Relaxed point defects in BiSbS2Se (Pnma)

Each is one defect in a periodic cell, named by the atoms that it adds and removes. Nearby atoms may have rearranged, and its site needn't be the most stable one. Unless it was free, the lattice is the bulk crystal's, which may come from another functional.

One S vacancy (Bi12S23Sb12Se12, charge +2), loosely relaxed in r2SCAN+rVV10:
59
Lattice="0 0 11.3082 11.6722 0 0 0 11.916 0" pbc="T T T"
Sb 7.501 3.006 0.426
Sb 7.538 6.964 0.441
Sb 7.499 10.916 0.422
Se 1.475 2.86 0.834
Se 1.51 6.935 0.754
Se 1.463 10.996 0.81
S 5.255 2.98 1.425
S 5.262 6.958 1.41
S 5.248 10.922 1.416
Bi 11.383 0.979 1.708
Bi 0.019 4.924 1.994
Bi 0.004 8.95 1.982
S 8.212 0.99 2.069
S 8.207 4.968 2.082
S 8.212 8.939 2.081
S 2.317 5 3.539
S 2.312 8.881 3.523
Bi 6.052 1.014 3.726
Bi 6.004 4.984 3.678
Bi 6.008 8.955 3.682
S 11.12 2.949 4.262
S 11.101 6.953 4.282
S 11.12 10.957 4.256
Se 7.405 3.016 5.036
Se 7.375 6.973 5.036
Se 7.406 10.935 5.034
Sb 1.775 6.94 5.097
Sb 1.645 3.211 5.321
Sb 1.655 10.668 5.29
Sb 10.023 1.023 6.131
Sb 9.966 5.004 6.067
Sb 9.969 8.962 6.06
Se 4.268 0.967 6.245
Se 4.303 4.931 6.291
Se 4.298 8.915 6.289
S 0.677 4.884 6.957
S 0.68 9.038 6.954
S 0.625 1.01 7.107
Bi 5.667 2.933 7.606
Bi 5.672 6.928 7.647
Bi 5.659 10.924 7.609
S 9.547 6.965 7.717
S 9.42 3.024 7.769
S 9.42 10.903 7.76
S 3.432 2.97 9.213
S 3.462 6.942 9.232
S 3.434 10.924 9.219
Bi 11.651 2.995 9.282
Bi 11.653 10.931 9.279
Bi 0.037 6.961 9.521
S 6.382 0.985 9.9
S 6.384 4.955 9.903
S 6.386 8.936 9.905
Se 10.11 1.018 10.504
Se 10.201 4.998 10.634
Se 10.201 8.949 10.629
Sb 4.102 0.974 10.849
Sb 4.114 4.939 10.87
Sb 4.121 8.918 10.882

One S vacancy (Bi12S23Sb12Se12, charge -2), relaxed in r2SCAN+rVV10:
59
Lattice="0 0 11.3082 11.6722 0 0 0 11.916 0" pbc="T T T"
Sb 7.537 3.018 0.383
Sb 7.503 6.965 0.423
Sb 7.576 10.952 0.41
Se 1.623 3.129 0.539
Se 1.48 6.97 0.648
Se 1.663 10.87 0.683
S 5.234 2.974 1.344
S 5.252 10.892 1.315
S 5.234 6.948 1.403
Bi 0.075 4.937 1.846
Bi 0.11 9.005 1.9
S 8.161 0.973 2.059
S 8.149 4.957 2.073
S 8.152 8.936 2.078
Bi 0.939 1.043 2.69
S 2.327 5.133 3.52
Bi 5.975 1.005 3.612
S 2.285 8.907 3.581
Bi 5.924 8.933 3.641
Bi 5.926 4.985 3.651
S 11.156 2.915 4.255
S 11.01 7.017 4.339
S 10.943 10.804 4.418
Sb 1.875 3.048 4.848
Se 7.361 2.98 4.926
Se 7.348 10.937 4.944
Se 7.338 6.964 4.958
Sb 1.668 10.978 5.012
Sb 1.603 7.015 5.285
Sb 9.953 9.002 6.101
Sb 9.973 1.016 6.23
Sb 9.934 4.989 6.225
Se 4.306 0.932 6.268
Se 4.324 4.907 6.293
Se 4.315 8.895 6.3
S 0.569 0.979 7.135
S 0.54 5.001 7.139
S 0.481 8.891 7.178
Bi 5.754 2.934 7.558
Bi 5.747 10.882 7.561
Bi 5.701 6.917 7.653
S 9.271 2.991 7.823
S 9.22 6.821 7.83
S 9.294 10.992 7.847
S 3.51 2.943 9.138
S 3.503 10.901 9.146
S 3.442 6.916 9.159
Bi 11.516 6.949 9.26
Bi 11.566 2.958 9.392
Bi 11.543 11.021 9.397
S 6.429 0.97 9.876
S 6.418 4.922 9.877
S 6.4 8.897 9.859
Se 10.121 4.956 10.701
Se 10.139 8.979 10.664
Sb 4.135 0.937 10.787
Se 10.259 1.037 10.834
Sb 4.063 4.866 10.813
Sb 4.091 8.944 10.821

One S vacancy (Bi12S23Sb12Se12, charge -1, atomic moments summing to 0.5 μB), relaxed in r2SCAN+rVV10:
59
Lattice="0 0 11.3082 11.6722 0 0 0 11.916 0" pbc="T T T"
Sb 7.547 2.99 0.398
Sb 7.523 6.965 0.416
Sb 7.562 10.949 0.405
Se 1.579 3.002 0.706
Se 1.521 6.942 0.656
Se 1.613 10.899 0.739
S 5.257 10.89 1.333
S 5.254 2.982 1.352
S 5.251 6.945 1.384
Bi 0.083 4.952 1.911
Bi 0.103 8.954 1.931
S 8.171 0.979 2.065
S 8.17 4.956 2.067
S 8.176 8.93 2.068
Bi 0.622 1.024 2.547
Bi 5.983 1 3.624
S 2.289 5.043 3.557
S 2.305 8.875 3.572
Bi 5.952 8.936 3.646
Bi 5.951 4.98 3.652
S 11.013 3.031 4.254
S 11.037 6.98 4.332
S 11.005 10.882 4.288
Sb 1.693 2.983 4.962
Se 7.358 2.982 4.956
Se 7.353 6.961 4.971
Sb 1.678 10.936 5.015
Se 7.36 10.94 4.953
Sb 1.643 6.967 5.264
Sb 9.959 1.014 6.215
Sb 9.958 5.019 6.18
Sb 9.974 8.976 6.167
Se 4.277 0.942 6.256
Se 4.296 4.914 6.279
Se 4.311 8.901 6.286
S 0.59 0.999 7.044
S 0.565 4.983 7.1
S 0.57 8.952 7.112
Bi 5.695 2.934 7.558
Bi 5.685 6.912 7.626
Bi 5.716 10.895 7.56
S 9.313 2.989 7.808
S 9.312 6.966 7.812
S 9.344 10.967 7.839
S 3.473 2.948 9.171
S 3.452 6.92 9.17
S 3.489 10.908 9.169
Bi 11.618 6.973 9.286
Bi 11.559 2.951 9.382
Bi 11.597 11.016 9.431
S 6.414 0.974 9.88
S 6.402 4.932 9.877
S 6.402 8.908 9.858
Se 10.173 4.996 10.645
Se 10.193 8.983 10.658
Sb 4.126 0.951 10.809
Se 10.222 1.031 10.787
Sb 4.098 4.893 10.83
Sb 4.113 8.929 10.829

One Se vacancy (Bi12S24Sb12Se11, charge +2), loosely relaxed in r2SCAN+rVV10:
59
Lattice="0 0 11.3082 11.6722 0 0 0 11.916 0" pbc="T T T"
Sb 7.581 3.025 0.474
Sb 7.582 10.912 0.478
Se 1.591 2.991 0.611
Se 1.565 6.923 0.649
Sb 7.662 6.975 0.606
Se 1.605 10.865 0.609
S 5.224 6.948 1.149
S 5.266 3.045 1.335
S 5.272 10.87 1.35
Bi 0.288 0.974 1.957
Bi 0.143 4.941 1.956
Bi 0.16 8.932 1.955
S 8.139 0.996 2.112
S 8.15 5.004 2.171
S 8.162 8.909 2.185
Bi 5.85 1.019 3.388
S 2.452 0.985 3.644
S 2.328 4.942 3.612
S 2.345 8.935 3.612
Bi 5.815 4.957 3.776
Bi 5.822 8.986 3.777
S 11.108 2.957 4.248
S 11.085 6.949 4.268
S 11.117 10.939 4.251
Se 7.323 6.972 4.95
Se 7.143 2.915 4.977
Se 7.111 11.049 4.995
Sb 1.68 6.931 5.249
Sb 1.681 2.987 5.253
Sb 1.69 10.882 5.251
Sb 9.912 1.009 6.094
Sb 9.935 5.004 6.081
Sb 9.938 8.934 6.08
Se 4.352 4.902 6.377
Se 4.373 8.947 6.391
S 0.533 4.952 7.046
S 0.536 8.948 7.049
S 0.489 0.992 7.093
Bi 5.809 6.922 7.517
S 9.254 2.999 7.748
S 9.326 6.959 7.738
S 9.263 10.911 7.748
Bi 5.869 3.073 7.885
Bi 5.889 10.78 7.9
S 3.506 2.861 9.07
S 3.52 6.935 9.134
S 3.528 11.04 9.064
Bi 11.49 2.984 9.333
Bi 11.554 6.961 9.343
Bi 11.503 10.942 9.336
S 6.457 4.897 9.768
S 6.465 8.96 9.789
S 6.478 0.988 9.951
Se 10.15 1.011 10.724
Se 10.138 5.003 10.672
Se 10.151 8.942 10.674
Sb 4.126 0.976 10.786
Sb 4.119 4.984 10.763
Sb 4.143 8.857 10.781

One Se vacancy (Bi12S24Sb12Se11, charge -2), loosely relaxed in r2SCAN+rVV10:
59
Lattice="0 0 11.3082 11.6722 0 0 0 11.916 0" pbc="T T T"
Sb 7.486 2.941 0.359
Sb 7.493 6.98 0.448
Sb 7.489 10.87 0.413
Se 1.525 2.941 0.7
Se 1.514 6.936 0.723
Se 1.476 10.877 0.755
S 5.258 3.048 1.442
S 5.193 6.972 1.403
S 5.231 10.887 1.437
Bi 0.124 4.936 2.02
Bi 0.099 0.953 2.09
S 8.164 0.974 2.054
S 8.189 5.026 2.092
Bi 0.035 8.915 2.086
S 8.159 8.944 2.139
Bi 5.93 1.022 3.502
S 2.401 1.002 3.588
S 2.376 4.951 3.552
S 2.329 8.945 3.562
Bi 6.017 4.978 3.676
Bi 5.869 8.916 3.731
S 11.11 10.959 4.219
S 11.171 2.979 4.317
S 11.117 6.942 4.287
Se 7.392 2.943 4.931
Se 7.408 6.987 5.024
Se 7.118 11.038 5.096
Sb 1.794 3.082 5.242
Sb 1.795 7.052 5.244
Sb 1.852 11.028 5.264
Sb 10.034 0.921 6.145
Sb 10.022 4.939 6.139
Sb 10.017 8.914 6.139
Se 4.258 8.626 6.221
Se 4.381 4.779 6.324
Bi 4.854 11.62 6.846
S 0.663 0.961 7.081
S 0.631 4.935 7.08
S 0.639 8.903 7.058
Bi 5.796 2.675 7.492
Bi 5.762 6.843 7.535
S 9.406 2.94 7.768
S 9.414 6.942 7.77
S 9.416 10.895 7.781
S 3.526 2.895 9.136
S 3.485 6.918 9.18
S 3.312 11.037 9.218
Bi 11.611 2.984 9.384
Bi 11.634 6.967 9.4
Bi 11.65 10.936 9.406
S 6.403 8.968 9.888
S 6.411 1.005 10.039
S 6.431 4.962 9.967
Se 10.182 1.002 10.665
Se 10.179 4.981 10.659
Se 10.178 8.941 10.662
Sb 4.061 0.997 10.82
Sb 4.131 4.949 10.804
Sb 4.146 8.931 10.781

One Se vacancy (Bi12S24Sb12Se11, charge +1, atomic moments summing to 0.6 μB), relaxed in r2SCAN+rVV10:
59
Lattice="0 0 11.3082 11.6722 0 0 0 11.916 0" pbc="T T T"
Sb 7.547 3.047 0.444
Sb 7.545 10.901 0.448
Sb 7.577 6.961 0.522
Se 1.569 2.984 0.648
Se 1.577 10.865 0.646
Se 1.538 6.924 0.669
S 5.198 6.964 1.24
S 5.259 3.04 1.377
S 5.261 10.883 1.391
Bi 0.243 0.972 1.978
Bi 0.111 4.944 1.967
Bi 0.119 8.924 1.97
S 8.147 0.996 2.096
S 8.149 5.017 2.136
S 8.158 8.897 2.141
Bi 5.905 1.017 3.417
S 2.435 0.982 3.638
S 2.323 4.953 3.596
S 2.332 8.928 3.595
Bi 5.875 8.968 3.736
Bi 5.856 4.97 3.756
S 11.113 2.963 4.27
S 11.085 6.949 4.291
S 11.119 10.933 4.274
Se 7.235 2.948 4.956
Se 7.334 6.97 4.982
Se 7.204 11.017 4.977
Sb 1.701 2.99 5.246
Sb 1.697 6.934 5.237
Sb 1.706 10.875 5.25
Sb 9.938 1.003 6.113
Sb 9.946 4.994 6.103
Sb 9.943 8.94 6.102
Se 4.363 4.869 6.368
Se 4.373 8.971 6.374
S 0.526 0.988 7.094
S 0.552 4.951 7.057
S 0.549 8.949 7.06
Bi 5.78 6.927 7.559
Bi 5.812 2.859 7.71
Bi 5.834 10.972 7.724
S 9.285 2.978 7.762
S 9.338 6.957 7.755
S 9.287 10.929 7.762
S 3.495 2.875 9.091
S 3.504 11.04 9.079
S 3.508 6.935 9.152
Bi 11.521 2.978 9.339
Bi 11.569 6.963 9.353
Bi 11.53 10.942 9.35
S 6.443 4.884 9.813
S 6.438 9.004 9.812
S 6.458 0.991 9.99
Se 10.154 1.01 10.718
Se 10.144 4.997 10.663
Se 10.149 8.945 10.667
Sb 4.094 0.977 10.776
Sb 4.141 4.957 10.767
Sb 4.153 8.887 10.776

One Se vacancy (Bi12S24Sb12Se11, charge -1, atomic moments summing to 0.6 μB), loosely relaxed in r2SCAN+rVV10:
59
Lattice="0 0 11.3082 11.6722 0 0 0 11.916 0" pbc="T T T"
Sb 7.516 2.966 0.359
Sb 7.509 10.823 0.397
Sb 7.522 6.979 0.463
Se 1.559 2.967 0.695
Se 1.522 6.935 0.719
Se 1.518 10.863 0.723
S 5.283 3.046 1.434
S 5.2 6.976 1.382
S 5.252 10.877 1.42
Bi 0.173 0.973 2.021
Bi 0.122 4.943 2.038
Bi 0.043 8.912 2.037
S 8.188 0.938 2.067
S 8.184 5.024 2.11
S 8.158 8.948 2.16
Bi 5.978 1.04 3.416
S 2.421 0.98 3.611
S 2.368 4.958 3.57
S 2.312 8.941 3.56
Bi 6.001 4.967 3.699
Bi 5.856 8.914 3.753
S 11.084 10.949 4.227
S 11.165 2.976 4.308
S 11.108 6.949 4.29
Se 7.364 2.936 4.949
Se 7.4 6.985 5.019
Sb 1.776 3.089 5.25
Sb 1.714 10.97 5.208
Se 7.033 11.05 5.174
Sb 1.776 7.049 5.258
Sb 10.016 4.948 6.127
Sb 9.982 8.901 6.149
Sb 9.992 0.946 6.175
Se 4.388 4.768 6.338
Se 4.249 8.663 6.254
Bi 4.699 11.721 6.792
S 0.615 8.914 7.046
S 0.623 0.958 7.082
S 0.626 4.933 7.074
Bi 5.767 6.853 7.514
Bi 5.833 2.695 7.564
S 9.391 2.953 7.783
S 9.408 6.936 7.774
S 9.386 10.902 7.797
S 3.542 2.896 9.138
S 3.505 6.903 9.185
S 3.41 11.049 9.185
Bi 11.613 2.988 9.382
Bi 11.634 6.96 9.405
Bi 11.628 10.936 9.374
S 6.439 8.936 9.896
S 6.445 1.012 10.031
S 6.456 4.955 9.975
Se 10.196 1.004 10.686
Se 10.181 4.984 10.664
Se 10.18 8.943 10.657
Sb 4.098 0.988 10.815
Sb 4.146 4.944 10.803
Sb 4.188 8.879 10.801

One Bi vacancy (Bi11S24Sb12Se12, charge -3), relaxed in r2SCAN+rVV10:
59
Lattice="0 0 11.3082 11.6722 0 0 0 11.916 0" pbc="T T T"
Sb 7.464 6.964 0.434
Sb 7.532 2.985 0.467
Se 1.649 3.076 0.502
Se 1.653 10.776 0.488
Sb 7.539 10.955 0.469
Se 1.477 6.926 0.699
S 5.207 2.992 1.366
S 5.217 10.914 1.364
S 5.22 6.955 1.45
Bi 0.173 4.835 1.899
Bi 0.178 9.04 1.904
S 8.075 1.004 2.116
S 8.139 4.956 2.108
S 8.146 8.958 2.105
S 2.315 0.996 3.525
S 2.356 4.907 3.569
S 2.359 8.987 3.561
Bi 5.809 1.026 3.689
Bi 5.913 5.016 3.684
Bi 5.924 8.948 3.679
S 11.109 6.956 4.244
S 11.095 2.987 4.349
S 11.1 10.93 4.337
Se 7.323 2.987 4.938
Se 7.328 10.989 4.935
Se 7.341 6.983 4.991
Sb 1.75 11.016 5.149
Sb 1.752 2.869 5.155
Sb 1.667 6.936 5.227
Sb 10.016 1.016 6.09
Sb 10.015 4.912 6.061
Sb 10.015 9.025 6.066
Se 4.352 4.916 6.346
Se 4.361 8.935 6.345
Se 4.405 0.967 6.393
S 0.61 0.991 7.074
S 0.589 5.027 7.082
S 0.586 8.893 7.089
Bi 5.848 2.99 7.634
Bi 5.86 10.866 7.629
S 9.333 2.995 7.73
Bi 5.695 6.927 7.736
S 9.305 6.967 7.744
S 9.333 10.934 7.735
S 3.563 10.928 9.145
S 3.558 2.964 9.151
S 3.405 6.95 9.174
Bi 11.48 6.964 9.25
Bi 11.58 2.963 9.463
Bi 11.578 10.96 9.456
S 6.434 0.993 9.922
S 6.394 4.985 9.915
S 6.401 8.91 9.899
Se 10.113 4.958 10.675
Se 10.117 8.978 10.672
Sb 4.126 0.977 10.832
Se 10.243 1.008 10.795
Sb 4.006 9.006 10.848
Sb 3.996 4.869 10.861

One Bi vacancy (Bi11S24Sb12Se12, charge -2, atomic moments summing to 0.7 μB), loosely relaxed in r2SCAN+rVV10:
59
Lattice="0 0 11.3082 11.6722 0 0 0 11.916 0" pbc="T T T"
Sb 7.468 6.963 0.431
Sb 7.533 2.991 0.465
Se 1.612 3.064 0.53
Se 1.623 10.786 0.498
Sb 7.538 10.952 0.474
Se 1.469 6.931 0.705
S 5.209 2.996 1.358
S 5.22 6.953 1.446
S 5.218 10.907 1.364
Bi 0.141 4.857 1.92
Bi 0.146 9.037 1.911
S 8.087 1.004 2.11
S 8.141 4.947 2.103
S 8.148 8.961 2.102
S 2.299 1.001 3.514
S 2.344 4.914 3.565
S 2.348 8.985 3.55
Bi 5.824 1.021 3.683
Bi 5.915 5.009 3.695
Bi 5.929 8.943 3.686
S 11.095 6.956 4.271
S 11.087 10.931 4.337
S 11.088 3.007 4.355
Se 7.33 10.987 4.947
Se 7.326 2.977 4.951
Se 7.354 6.97 4.989
Sb 1.739 11.013 5.136
Sb 1.747 2.883 5.151
Sb 1.679 6.941 5.211
Sb 10.011 1.018 6.093
Sb 10.033 4.919 6.087
Sb 10.015 9.028 6.084
Se 4.341 4.919 6.343
Se 4.351 8.921 6.335
Se 4.39 0.958 6.381
S 0.607 0.992 7.072
S 0.617 5.032 7.08
S 0.593 8.9 7.085
Bi 5.829 2.977 7.622
Bi 5.844 10.865 7.619
Bi 5.699 6.924 7.717
S 9.34 2.987 7.751
S 9.313 6.972 7.752
S 9.329 10.956 7.756
S 3.542 2.962 9.151
S 3.419 6.943 9.189
S 3.554 10.912 9.15
Bi 11.491 6.97 9.264
Bi 11.635 3.015 9.423
Bi 11.613 10.924 9.399
S 6.432 0.987 9.899
S 6.37 4.983 9.934
S 6.384 8.898 9.919
Se 10.119 4.961 10.666
Se 10.118 8.986 10.661
Sb 4.134 0.968 10.824
Se 10.335 1.023 10.79
Sb 3.998 4.859 10.859
Sb 4.013 8.995 10.855

One Sb vacancy (Bi12S24Sb11Se12, charge -3), loosely relaxed in r2SCAN+rVV10:
59
Lattice="0 0 11.3082 11.6722 0 0 0 11.916 0" pbc="T T T"
Sb 7.399 2.827 0.252
Sb 7.405 11.066 0.267
Sb 7.652 6.959 0.609
Se 1.527 2.952 0.71
Se 1.487 6.919 0.714
Se 1.522 10.884 0.714
S 5.283 3.021 1.483
S 5.367 6.957 1.49
S 5.285 10.905 1.483
Bi 0.06 0.97 1.946
S 8.192 0.999 2.018
Bi 0.019 4.92 1.96
Bi 0.017 8.929 1.962
S 8.364 5.044 2.135
S 8.345 8.884 2.136
S 2.289 0.981 3.544
S 2.28 4.963 3.536
S 2.284 8.911 3.535
Bi 6.011 1.017 3.613
Bi 6.115 4.944 3.585
Bi 6.089 8.993 3.592
S 11.059 2.967 4.275
S 11.069 6.945 4.31
S 11.06 10.921 4.269
Se 7.366 10.988 5.048
Se 7.369 2.956 5.06
Se 7.42 6.984 5.085
Sb 1.688 2.946 5.183
Sb 1.709 6.917 5.181
Sb 1.686 10.888 5.179
Sb 9.959 4.993 6.14
Sb 9.961 8.962 6.139
Sb 9.936 1.021 6.171
Se 4.335 4.963 6.214
Se 4.333 8.906 6.22
Se 4.197 0.974 6.289
S 0.601 0.997 7.028
S 0.596 4.953 7.048
S 0.599 8.953 7.047
Bi 5.712 6.931 7.542
Bi 5.489 2.94 7.747
Bi 5.497 10.925 7.728
S 9.396 2.99 7.807
S 9.406 6.965 7.796
S 9.401 10.932 7.805
S 3.299 3.129 9.197
S 3.448 6.957 9.191
S 3.309 10.789 9.195
Bi 0.032 3.001 9.333
Bi 11.669 6.967 9.347
Bi 0.035 10.933 9.331
S 6.361 4.915 9.847
S 6.364 8.993 9.856
S 6.47 0.998 9.985
Se 10.247 1.015 10.626
Se 10.209 4.984 10.599
Se 10.21 8.97 10.602
Sb 4.066 4.903 10.767
Sb 4.062 9.003 10.759

One interstitial S atom (Bi12S25Sb12Se12, charge -2), loosely relaxed in r2SCAN+rVV10:
61
Lattice="0 0 11.3082 11.6722 0 0 0 11.916 0" pbc="T T T"
Sb 7.416 7.076 0.35
Sb 7.423 10.823 0.353
Sb 7.824 3.03 0.648
Se 1.569 7.007 0.608
Se 1.549 10.863 0.631
Se 1.54 2.92 0.69
S 5.097 7.061 1.256
S 5.116 10.814 1.252
S 5.398 2.983 1.546
Bi 11.602 1.029 1.911
Bi 0.015 4.905 1.905
Bi 0.112 8.925 1.89
S 8.062 0.645 2.007
S 8.022 5.347 2.024
S 8.085 8.943 2.04
S 9.754 3.007 2.249
S 2.325 8.928 3.548
S 2.35 1.01 3.578
Bi 5.898 1.006 3.63
S 2.39 4.899 3.588
Bi 5.841 4.999 3.632
Bi 5.915 8.968 3.769
S 11.103 6.905 4.285
S 11.097 10.955 4.311
S 11.321 2.977 4.576
Se 7.323 3.018 4.874
Se 7.337 6.994 4.996
Se 7.354 10.929 5.024
Sb 1.727 6.894 5.175
Sb 1.729 10.907 5.175
Sb 1.97 2.924 5.293
Sb 10.07 1.039 6.135
Sb 10.067 4.961 6.12
Sb 9.971 8.969 6.155
Se 4.372 0.969 6.278
Se 4.363 4.938 6.296
Se 4.273 8.91 6.334
S 0.61 8.933 7.051
S 0.645 0.956 7.166
S 0.64 5.016 7.157
Bi 5.757 2.951 7.628
Bi 5.738 6.931 7.631
Bi 5.718 10.906 7.645
S 9.378 2.994 7.794
S 9.365 6.976 7.776
S 9.376 10.909 7.786
S 3.488 2.977 9.12
S 3.43 6.833 9.122
S 3.406 11.038 9.132
Bi 11.628 7.007 9.328
Bi 11.616 2.988 9.358
Bi 11.651 10.891 9.351
S 6.247 8.924 9.745
S 6.393 0.971 9.801
S 6.393 4.982 9.807
Se 10.184 0.973 10.636
Se 10.203 5.025 10.658
Se 10.144 8.96 10.668
Sb 4.137 0.975 10.769
Sb 4.135 4.968 10.76
Sb 3.994 8.918 10.83

One interstitial S atom (Bi12S25Sb12Se12, charge -1, atomic moments summing to 0.7 μB), loosely relaxed in r2SCAN+rVV10:
61
Lattice="0 0 11.3082 11.6722 0 0 0 11.916 0" pbc="T T T"
Sb 7.466 7.074 0.332
Sb 7.456 10.805 0.34
Sb 7.724 2.998 0.55
Se 1.545 2.952 0.683
Se 1.53 6.958 0.663
Se 1.516 10.893 0.685
S 5.162 7.024 1.278
S 5.159 10.837 1.275
S 5.384 2.979 1.53
Bi 0.03 1.031 1.941
Bi 0.036 4.908 1.928
Bi 0.086 8.918 1.945
S 8.116 0.657 1.993
S 8.09 5.301 2.023
S 8.109 8.936 2.033
S 9.549 3.012 2.258
S 2.316 8.93 3.547
S 2.35 1.016 3.572
Bi 5.943 0.995 3.632
S 2.367 4.913 3.578
Bi 5.891 4.984 3.665
Bi 5.919 8.959 3.739
S 11.1 6.923 4.269
S 11.097 10.957 4.283
S 11.285 2.983 4.512
Se 7.332 3.001 4.927
Se 7.352 6.994 4.997
Se 7.364 10.913 5.017
Sb 1.722 6.906 5.177
Sb 1.719 10.909 5.18
Sb 1.924 2.948 5.279
Sb 10.055 1.039 6.132
Sb 10.048 4.973 6.132
Sb 9.974 8.967 6.144
Se 4.361 0.961 6.274
Se 4.351 4.945 6.296
Se 4.276 8.91 6.318
S 0.607 8.943 7.041
S 0.637 0.969 7.141
S 0.637 5.01 7.128
Bi 5.741 2.949 7.636
Bi 5.731 6.932 7.615
Bi 5.715 10.905 7.612
S 9.381 2.999 7.784
S 9.363 6.982 7.778
S 9.373 10.916 7.783
S 3.48 2.978 9.131
S 3.432 6.877 9.147
S 3.419 10.989 9.154
Bi 11.617 6.998 9.33
Bi 11.621 10.913 9.334
Bi 11.618 2.997 9.351
S 6.39 0.962 9.805
S 6.394 4.988 9.808
S 6.274 8.918 9.788
Se 10.196 0.997 10.641
Se 10.194 5.022 10.652
Se 10.159 8.963 10.669
Sb 4.136 0.962 10.773
Sb 4.136 4.977 10.771
Sb 4.029 8.925 10.849

One interstitial Se atom (Bi12S24Sb12Se13, charge -2), relaxed in r2SCAN+rVV10:
61
Lattice="0 0 11.3082 11.6722 0 0 0 11.916 0" pbc="T T T"
Sb 7.397 7.093 0.322
Sb 7.411 10.811 0.329
Sb 7.764 3.036 0.617
Se 1.592 7.038 0.598
Se 1.571 10.835 0.624
Se 1.583 2.915 0.678
S 5.076 7.079 1.227
S 5.102 10.8 1.223
S 5.384 2.983 1.539
Bi 0.009 1.006 1.924
Bi 0.087 4.924 1.908
Bi 0.112 8.924 1.906
S 8.033 0.624 1.98
S 7.984 5.368 1.987
S 8.069 8.947 2.021
Se 9.716 3.009 2.396
S 2.366 1.023 3.604
Bi 5.889 1 3.61
S 2.402 4.882 3.615
Bi 5.826 5.006 3.614
S 2.321 8.928 3.563
Bi 5.91 8.969 3.757
S 11.109 6.88 4.273
S 11.101 10.972 4.306
S 11.352 2.971 4.659
Se 7.284 3.021 4.881
Se 7.336 6.993 4.983
Se 7.356 10.929 5.013
Sb 1.72 6.9 5.199
Sb 1.721 10.895 5.198
Sb 2.014 2.923 5.34
Sb 10.08 4.944 6.132
Sb 10.08 1.039 6.153
Sb 9.955 8.96 6.172
Se 4.378 0.967 6.27
Se 4.369 4.945 6.285
Se 4.27 8.916 6.324
S 0.609 8.929 7.038
S 0.648 0.936 7.198
S 0.646 5.029 7.183
Bi 5.766 2.955 7.611
Bi 5.74 6.938 7.616
Bi 5.725 10.905 7.629
S 9.383 2.994 7.809
S 9.358 6.984 7.785
S 9.371 10.89 7.799
S 3.489 2.979 9.092
S 3.417 6.831 9.092
S 3.396 11.049 9.106
Bi 11.622 7.01 9.342
Bi 11.628 2.983 9.383
Bi 11.646 10.884 9.368
S 6.239 8.925 9.715
S 6.391 0.976 9.776
S 6.388 4.99 9.785
Sb 4.129 0.975 10.734
Se 10.2 0.971 10.662
Sb 4.121 4.982 10.719
Se 10.217 5.024 10.677
Se 10.139 8.957 10.693
Sb 3.984 8.93 10.811

One interstitial Se atom (Bi12S24Sb12Se13, charge -1, atomic moments summing to 0.7 μB), loosely relaxed in r2SCAN+rVV10:
61
Lattice="0 0 11.3082 11.6722 0 0 0 11.916 0" pbc="T T T"
Sb 7.452 7.092 0.309
Sb 7.448 10.798 0.328
Sb 7.649 3.016 0.506
Se 1.586 2.947 0.675
Se 1.554 6.981 0.66
Se 1.542 10.867 0.68
S 5.146 7.037 1.255
S 5.146 10.83 1.254
S 5.352 2.979 1.523
Bi 0.095 1.014 1.944
Bi 0.106 4.918 1.94
S 8.079 0.637 1.984
S 8.045 5.321 1.995
Bi 0.087 8.917 1.958
S 8.099 8.936 2.02
Se 9.519 3.012 2.352
S 2.374 1.02 3.593
Bi 5.923 0.989 3.62
S 2.394 4.9 3.599
Bi 5.868 4.996 3.649
S 2.318 8.928 3.559
Bi 5.919 8.96 3.728
S 11.111 6.906 4.265
S 11.107 10.966 4.28
S 11.316 2.98 4.558
Se 7.286 3.005 4.934
Se 7.347 6.992 4.987
Se 7.36 10.915 5.012
Sb 1.724 6.911 5.198
Sb 1.72 10.896 5.201
Sb 1.96 2.941 5.313
Sb 10.064 1.038 6.14
Sb 10.058 4.96 6.14
Sb 9.968 8.96 6.152
Se 4.36 0.958 6.276
Se 4.353 4.953 6.292
Se 4.278 8.915 6.311
S 0.61 8.937 7.028
S 0.641 5.014 7.146
S 0.641 0.957 7.159
Bi 5.74 2.953 7.628
Bi 5.734 6.938 7.602
Bi 5.722 10.905 7.602
S 9.386 2.995 7.794
S 9.364 6.985 7.782
S 9.377 10.906 7.787
S 3.472 2.983 9.112
S 3.425 6.88 9.123
S 3.413 10.996 9.135
Bi 11.617 6.996 9.344
Bi 11.623 10.906 9.348
Bi 11.625 2.993 9.372
S 6.387 0.968 9.792
S 6.387 4.996 9.795
S 6.266 8.92 9.769
Sb 4.124 0.965 10.746
Se 10.209 0.986 10.658
Sb 4.119 4.994 10.74
Se 10.21 5.023 10.671
Se 10.158 8.959 10.685
Sb 4.02 8.935 10.837
